Relaxed structures from a DFT study of the gas-phase protolysis TiCl4 + CH3OH → Ti(CH3O)Cl3 + HCl

They can include metastable forms and fragments. Learned potentials proposed many of the starting structures.

A free molecule (1 C, 3 Cl, 3 H, 1 O and 1 Ti atoms, singlet), relaxed in ωB97X-D3(BJ):
9
pbc="F F F"
Ti 0.371 1.14 -0.843
C -0.418 -1.287 0.955
H -0.527 -2.178 0.319
H 0.369 -1.459 1.704
H -1.372 -1.071 1.46
O -0.06 -0.186 0.152
Cl 2.3 1.918 -0.177
Cl 0.508 0.448 -2.91
Cl -1.171 2.676 -0.66

The reactants' complex (1 C, 4 Cl, 4 H, 1 O and 1 Ti atoms, singlet), relaxed in ωB97X-D3(BJ):
11
pbc="F F F"
Ti 0.956 1.06 -0.619
Cl 2.383 2.225 -1.78
Cl -0.71 1.112 -2.042
Cl 1.042 2.309 1.209
Cl 2.045 -0.839 -0.569
C -1.099 -1.276 0.437
H -0.351 -2.058 0.636
H -1.39 -1.305 -0.62
H -1.989 -1.417 1.068
O -0.544 0.028 0.672
H -0.344 0.162 1.608
